Relaxed surfaces of TiSn4O10 (P-421m)

Miller indices refer to the conventional cell with roughly a = 4.7 Å, c = 15.7 Å. A slab's termination, or an adsorbate's site, needn't be the most stable one. Unless it was free, the lattice is the bulk crystal's, which may come from another functional.

A (110) slab (80 O, 32 Sn and 8 Ti atoms), relaxed in r2SCAN+rVV10:
120
Lattice="6.6621 0 0 0 15.7799 0 0 0 27.3481" pbc="T T F"
O 1.666 3.891 7.241
O 1.666 7.098 7.223
O 1.666 0.677 7.325
O 1.666 10.311 7.252
O 1.666 13.537 7.292
Ti 1.666 14.982 8.318
Sn 1.666 5.502 8.391
Sn 1.666 8.691 8.395
Sn 1.666 2.333 8.451
O 3.758 5.483 8.516
O 6.235 5.483 8.516
O 3.759 8.69 8.51
O 6.234 8.69 8.51
Sn 1.666 11.875 8.46
O 3.756 11.895 8.512
O 6.237 11.895 8.512
O 3.737 15.077 8.549
O 6.256 15.077 8.549
O 3.772 2.257 8.553
O 6.221 2.257 8.553
Sn 4.997 3.866 8.802
Sn 4.997 7.083 8.801
Sn 4.997 10.294 8.796
Ti 4.997 0.736 8.925
Sn 4.997 13.502 8.856
O 1.666 7.093 9.847
O 1.666 13.453 9.84
O 1.666 0.788 9.944
O 1.666 3.911 9.868
O 1.666 10.275 9.873
O 4.997 0.731 10.706
O 4.997 3.891 10.79
O 4.997 7.09 10.784
O 4.997 10.292 10.78
O 4.997 13.492 10.827
Ti 1.666 0.742 11.74
Sn 1.666 13.505 11.841
Sn 1.666 3.869 11.884
Sn 1.666 7.083 11.867
Sn 1.666 10.291 11.889
O 0.379 2.248 11.994
O 2.952 2.248 11.994
O 0.362 5.483 11.982
O 2.969 5.483 11.982
O 0.362 8.688 11.983
O 2.969 8.688 11.983
O 0.364 11.898 12.01
O 2.967 11.898 12.01
O 0.325 15.089 11.956
O 3.006 15.089 11.956
Sn 4.997 2.294 12.128
Sn 4.997 5.492 12.129
Sn 4.997 8.69 12.125
Sn 4.997 11.899 12.122
Ti 4.997 15.02 12.223
O 4.997 0.674 13.351
O 4.997 3.888 13.395
O 4.997 7.091 13.396
O 4.997 10.294 13.385
O 4.997 13.542 13.388
O 1.666 0.674 13.997
O 1.666 3.888 13.953
O 1.666 7.091 13.952
O 1.666 10.294 13.963
O 1.666 13.542 13.96
Ti 1.666 15.02 15.125
Sn 1.666 2.294 15.22
Sn 1.666 5.492 15.219
Sn 1.666 8.69 15.223
Sn 1.666 11.899 15.226
O 3.695 11.898 15.338
O 6.298 11.898 15.338
O 3.71 2.248 15.354
O 6.283 2.248 15.354
O 3.693 5.483 15.366
O 6.3 5.483 15.366
O 3.693 8.688 15.365
O 6.3 8.688 15.365
O 3.656 15.089 15.392
O 6.337 15.089 15.392
Sn 4.997 3.869 15.464
Sn 4.997 7.083 15.481
Sn 4.997 10.291 15.459
Sn 4.997 13.505 15.507
Ti 4.997 0.742 15.608
O 1.666 13.492 16.521
O 1.666 0.731 16.642
O 1.666 3.891 16.558
O 1.666 7.09 16.565
O 1.666 10.292 16.568
O 4.997 0.788 17.404
O 4.997 3.911 17.48
O 4.997 7.093 17.501
O 4.997 10.275 17.475
O 4.997 13.453 17.508
Ti 1.666 0.736 18.423
Sn 1.666 3.866 18.546
Sn 1.666 7.083 18.548
Sn 1.666 13.502 18.493
Sn 1.666 10.294 18.552
O 0.441 2.257 18.795
O 2.89 2.257 18.795
O 0.427 5.483 18.832
O 2.904 5.483 18.832
O 0.428 8.69 18.838
O 2.903 8.69 18.838
O 0.425 11.895 18.836
O 2.906 11.895 18.836
O 0.406 15.077 18.799
O 2.925 15.077 18.799
Sn 4.997 2.333 18.897
Sn 4.997 11.875 18.888
Sn 4.997 5.502 18.957
Sn 4.997 8.691 18.953
Ti 4.997 14.982 19.03
O 4.997 0.677 20.023
O 4.997 3.891 20.107
O 4.997 7.098 20.125
O 4.997 10.311 20.096
O 4.997 13.537 20.056

A (100) slab (60 O, 24 Sn and 6 Ti atoms), relaxed in r2SCAN+rVV10:
90
Lattice="4.7108 0 0 0 15.7799 0 0 0 28.3544" pbc="T T F"
O 3.045 5.46 7.203
O 3.07 8.678 7.183
O 3.064 11.894 7.226
O 3.109 2.243 7.348
O 2.99 15.097 7.307
Sn 2.444 7.083 8.21
Sn 2.449 10.273 8.216
Ti 2.605 0.787 8.289
Sn 2.422 3.898 8.28
Sn 2.445 13.453 8.316
O 1.324 8.686 9.049
O 1.341 2.311 9.067
O 1.318 5.511 9.077
O 1.331 11.859 9.099
O 1.317 15.002 9.166
O 3.791 0.7 9.713
O 3.751 7.091 9.749
O 3.756 3.897 9.784
O 3.754 10.287 9.755
O 3.79 13.509 9.804
Sn 0.056 2.291 10.63
Sn 0.021 5.497 10.638
Sn 0.025 8.691 10.618
Sn 0.019 11.89 10.643
Ti 0.165 15.017 10.625
O 1.003 0.69 11.528
O 0.977 3.897 11.526
O 0.966 7.097 11.518
O 0.965 10.287 11.525
O 0.964 13.514 11.537
O 3.321 2.246 12.102
O 3.322 5.484 12.108
O 3.32 8.689 12.095
O 3.324 11.891 12.112
O 3.337 15.093 12.084
Ti 2.476 0.721 12.991
Sn 2.386 3.869 12.999
Sn 2.383 7.087 12.994
Sn 2.383 10.288 12.999
Sn 2.413 13.502 13.018
O 1.48 2.245 13.869
O 1.452 5.484 13.893
O 1.451 8.687 13.896
O 1.458 11.899 13.899
O 1.442 15.088 13.926
O 3.797 0.692 14.428
O 3.813 3.88 14.455
O 3.806 7.093 14.459
O 3.807 10.295 14.461
O 3.835 13.535 14.485
Sn 0.057 2.278 15.336
Sn 0.028 5.492 15.355
Sn 0.028 8.693 15.36
Sn 0.031 11.911 15.355
Ti 0.12 15.059 15.363
O 0.969 3.889 16.242
O 0.966 10.296 16.246
O 0.982 0.687 16.271
O 0.964 7.091 16.259
O 0.965 13.534 16.252
O 3.32 2.266 16.817
O 3.32 5.493 16.829
O 3.322 8.683 16.837
O 3.333 11.883 16.828
O 3.358 15.09 16.827
Ti 2.52 0.763 17.73
Sn 2.374 3.89 17.711
Sn 2.38 7.089 17.737
Sn 2.376 10.283 17.716
Sn 2.411 13.488 17.724
O 1.435 2.271 18.55
O 1.399 5.493 18.6
O 1.395 8.689 18.606
O 1.401 11.883 18.57
O 1.435 15.08 18.642
O 3.672 0.778 19.189
O 3.686 3.921 19.256
O 3.679 7.094 19.305
O 3.674 10.269 19.277
O 3.696 13.469 19.287
Sn 0.09 2.326 20.039
Sn 0.093 5.507 20.138
Sn 0.088 8.696 20.144
Sn 0.066 11.882 20.074
Ti 0.25 14.993 20.065
O 0.635 0.683 21.047
O 0.753 13.537 21.006
O 0.708 3.886 21.128
O 0.715 7.102 21.171
O 0.69 10.32 21.152

A (201) slab (100 O, 40 Sn and 10 Ti atoms), relaxed in r2SCAN+rVV10:
150
Lattice="4.7108 0 0 0 31.9094 0 0 0 27.9202" pbc="T T F"
O 2.968 8.102 7.242
O 3.064 11.323 7.729
O 4.138 28.736 8.037
Sn 2.248 6.553 8.231
O 1.266 4.919 8.261
O 2.971 14.428 8.29
O 4.135 31.682 8.379
Sn 2.451 9.616 8.502
O 3.936 2.9 8.841
O 3.087 17.265 8.784
O 2.986 20.4 9.05
O 1.134 25.521 8.951
Sn 0.171 27.164 8.977
O 1.253 8.036 9.148
Sn 2.415 12.683 9.061
Ti 4.553 30.139 9.196
O 3.76 6.192 9.466
Ti 2.57 15.715 9.506
O 3.167 23.521 9.52
Sn 4.689 1.245 9.623
O 1.297 10.997 9.578
Sn 0.079 4.382 9.873
O 1.139 28.677 9.851
O 3.716 9.313 10.029
Sn 2.376 18.749 9.957
O 1.273 14.054 10.118
O 3.339 26.804 10.16
O 1.111 31.508 10.233
Sn 2.414 21.863 10.284
O 3.76 12.467 10.533
O 1.3 17.067 10.496
O 1.102 2.695 10.606
Sn 2.308 24.988 10.565
O 3.369 29.978 10.593
Sn 0.001 7.595 10.67
O 3.751 15.406 10.912
O 1.274 20.202 10.958
O 3.367 0.958 11.104
O 1.031 5.859 11.083
Sn 0.002 10.753 11.135
O 1.279 23.307 11.299
Sn 2.398 28.239 11.336
O 3.714 18.536 11.448
O 3.409 4.208 11.484
Ti 0.115 13.84 11.565
O 1.356 26.505 11.746
Ti 2.301 31.283 11.696
O 0.941 9.038 11.783
O 3.692 21.641 11.829
Sn 2.434 2.483 12.101
O 3.303 7.361 12.073
Sn 0.018 16.852 12.057
O 0.944 12.212 12.239
O 3.689 24.852 12.162
O 1.446 29.725 12.415
Sn 4.699 19.997 12.527
Sn 2.389 5.612 12.623
O 3.299 10.512 12.578
O 0.988 15.13 12.675
O 3.822 28.072 12.721
O 1.476 0.742 12.778
Sn 4.66 23.15 12.834
O 3.326 13.669 12.999
O 3.793 30.972 13.105
Sn 2.37 8.792 13.233
O 0.954 18.291 13.173
O 1.454 3.906 13.251
Sn 4.704 26.296 13.262
O 3.311 16.594 13.53
O 3.799 2.237 13.582
O 0.926 21.467 13.578
Sn 2.377 11.97 13.707
O 1.419 7.051 13.786
Ti 0.064 29.465 13.836
O 0.93 24.604 13.924
O 3.285 19.783 13.997
O 3.774 5.427 14.134
Ti 2.419 14.922 14.084
Sn 0.021 0.508 14.213
O 1.444 10.24 14.338
O 3.282 22.92 14.342
O 0.956 27.793 14.39
Sn 0.014 3.686 14.687
O 3.809 8.571 14.67
Sn 2.349 18.09 14.658
O 3.309 26.096 14.747
O 1.438 13.415 14.815
O 0.97 30.717 14.921
O 3.832 11.736 15.142
Sn 2.305 21.236 15.086
O 1.467 16.315 15.199
O 3.343 29.257 15.245
O 0.944 1.965 15.343
Sn 0.034 6.865 15.297
Sn 2.344 24.39 15.393
O 3.801 14.662 15.506
O 3.3 0.265 15.682
O 0.948 5.116 15.848
Sn 0.078 9.994 15.82
O 1.333 19.535 15.758
Sn 2.374 27.535 15.864
O 3.296 3.439 16.137
O 1.337 22.745 16.091
Ti 4.656 13.104 16.225
O 3.711 17.882 16.174
O 1.054 8.269 16.436
Ti 2.47 30.547 16.355
O 1.358 25.851 16.472
Sn 0.043 16.148 16.585
O 3.634 21.08 16.621
Sn 2.357 1.725 16.785
O 3.386 6.619 16.837
O 1.012 11.519 16.817
O 3.63 24.184 16.962
O 1.396 28.981 17.008
Sn 2.356 4.882 17.25
O 3.457 9.782 17.314
O 1.014 14.409 17.327
O 1.404 0.01 17.388
Sn 4.664 19.399 17.355
O 3.656 27.32 17.424
Sn 0.058 22.524 17.636
O 3.467 12.879 17.687
O 0.983 17.583 17.76
O 3.629 30.333 17.802
O 1.361 3.164 17.891
Sn 2.434 8.095 18.048
Sn 0.02 25.638 17.963
O 3.494 15.71 18.069
O 3.653 1.481 18.343
Sn 2.333 11.232 18.297
O 0.811 20.866 18.4
Ti 0.214 28.672 18.414
O 1.405 6.286 18.454
Ti 2.197 14.248 18.724
O 3.608 4.442 18.772
Sn 2.526 17.223 18.943
O 0.631 23.987 18.87
Sn 0.06 31.704 18.859
O 3.49 18.866 18.969
O 1.581 9.577 19.079
O 0.732 27.122 19.136
Sn 0.096 2.861 19.418
O 1.78 12.705 19.542
O 0.615 29.959 19.63
Sn 4.603 5.925 19.689
O 3.621 7.559 19.659
O 1.782 15.65 19.883
O 0.709 1.154 20.191
O 0.612 4.376 20.678

A (210) slab (100 O, 40 Sn and 10 Ti atoms), relaxed in r2SCAN+rVV10 with the first 60 atoms held:
150
Lattice="10.5337 0 0 0 15.7799 0 0 0 25.8595" pbc="T T F"
Ti 9.48 0.729 10.93
Sn 9.48 3.865 10.93
Sn 9.48 7.083 10.93
Sn 9.48 10.298 10.93
Sn 9.48 13.509 10.93
O 0.847 0.686 11.563
O 0.879 3.874 11.574
O 0.88 7.088 11.574
O 0.88 10.304 11.574
O 0.898 13.54 11.58
O 5.67 2.24 11.827
O 5.676 5.476 11.81
O 5.676 8.692 11.81
O 5.676 11.906 11.809
O 5.687 15.094 11.777
Sn 2.107 2.271 11.983
Sn 2.107 5.482 11.983
Sn 2.107 8.697 11.983
Sn 2.107 11.915 11.983
Ti 2.107 15.051 11.983
O 9.077 2.24 12.139
O 9.071 5.476 12.157
O 9.071 8.692 12.157
O 9.071 11.906 12.157
O 9.061 15.094 12.189
O 3.366 0.686 12.403
O 3.334 3.874 12.392
O 3.334 7.088 12.392
O 3.334 10.304 12.392
O 3.316 13.54 12.386
Ti 5.267 0.729 13.037
Sn 5.267 3.865 13.037
Sn 5.267 7.083 13.037
Sn 5.267 10.298 13.037
Sn 5.267 13.509 13.037
O 7.168 0.686 13.67
O 7.199 3.874 13.681
O 7.2 7.088 13.681
O 7.2 10.304 13.681
O 7.218 13.54 13.687
O 1.456 2.24 13.934
O 1.462 5.476 13.916
O 1.462 8.692 13.916
O 1.463 11.906 13.916
O 1.473 15.094 13.884
Sn 8.427 2.271 14.09
Sn 8.427 5.482 14.09
Sn 8.427 8.697 14.09
Sn 8.427 11.915 14.09
Ti 8.427 15.051 14.09
O 4.864 2.24 14.246
O 4.858 5.476 14.264
O 4.858 8.692 14.264
O 4.858 11.906 14.264
O 4.847 15.094 14.296
O 9.686 0.686 14.51
O 9.655 3.874 14.499
O 9.654 7.088 14.499
O 9.654 10.304 14.499
O 9.636 13.54 14.493
O 9.339 3.876 7.134
O 9.299 7.096 7.125
O 9.335 10.317 7.116
O 9.385 0.684 7.175
O 9.342 13.537 7.245
O 3.551 2.239 7.648
O 3.618 5.464 7.602
O 3.625 8.688 7.565
O 3.616 11.923 7.618
Sn 10.363 5.501 7.732
Sn 10.362 8.693 7.727
O 3.545 15.102 7.657
Sn 10.428 2.317 7.78
Sn 10.418 11.881 7.758
Ti 10.239 15.004 7.81
O 1.193 0.752 8.02
O 1.157 7.093 8.021
O 1.175 10.264 8.047
O 1.141 13.479 8.017
O 1.176 3.926 8.073
Ti 3.047 0.779 8.555
Sn 3.132 7.092 8.634
Sn 3.152 10.287 8.64
Sn 3.131 3.895 8.72
Sn 3.066 13.478 8.729
O 5.225 0.691 9.318
O 5.228 3.862 9.287
O 5.217 7.092 9.274
O 5.232 10.315 9.282
O 5.22 13.545 9.38
O 9.82 2.246 9.726
O 9.818 5.481 9.692
O 9.816 8.689 9.688
O 9.834 11.895 9.7
O 9.83 15.088 9.662
Sn 6.308 2.276 9.927
Sn 6.257 5.487 9.896
Sn 6.263 8.696 9.898
Sn 6.3 11.916 9.906
Ti 6.156 15.046 9.98
O 2.803 2.312 10.077
O 2.816 5.51 10.08
O 2.816 8.689 10.06
O 2.788 11.868 10.081
O 7.587 0.701 10.174
O 7.561 3.898 10.183
O 7.549 7.088 10.173
O 7.561 10.289 10.176
O 7.551 13.514 10.171
O 2.743 15.016 10.151
Sn 1.027 3.872 15.201
Sn 1.018 13.5 15.174
Ti 0.917 0.752 15.331
Sn 1.007 7.085 15.263
Sn 1.01 10.299 15.265
O 3.087 13.532 15.93
O 3.051 0.697 16.002
O 7.752 2.305 16.016
O 3.038 3.881 16.003
O 7.697 5.513 15.995
O 3.045 7.096 16.006
O 7.721 8.686 16.024
O 3.057 10.307 16.008
O 7.681 11.854 15.978
Ti 4.176 15.03 16.009
O 7.779 15.041 15.965
Sn 4.279 2.3 16.146
Sn 4.26 5.494 16.16
Sn 4.275 8.695 16.168
Sn 4.294 11.896 16.172
O 0.686 2.236 16.346
O 0.698 5.459 16.395
O 0.694 8.693 16.419
O 0.708 11.928 16.389
O 0.698 15.088 16.378
O 5.359 13.501 16.843
O 5.373 0.72 16.872
O 5.394 3.911 16.875
O 5.393 7.088 16.911
O 5.402 10.276 16.915
Sn 7.429 3.891 17.3
Sn 7.382 13.478 17.259
Ti 7.227 0.766 17.388
Sn 7.429 7.086 17.376
Sn 7.435 10.283 17.377
O 7.336 2.235 18.438
O 7.386 15.106 18.442
O 7.513 5.458 18.534
O 7.49 11.918 18.513
O 7.486 8.682 18.57
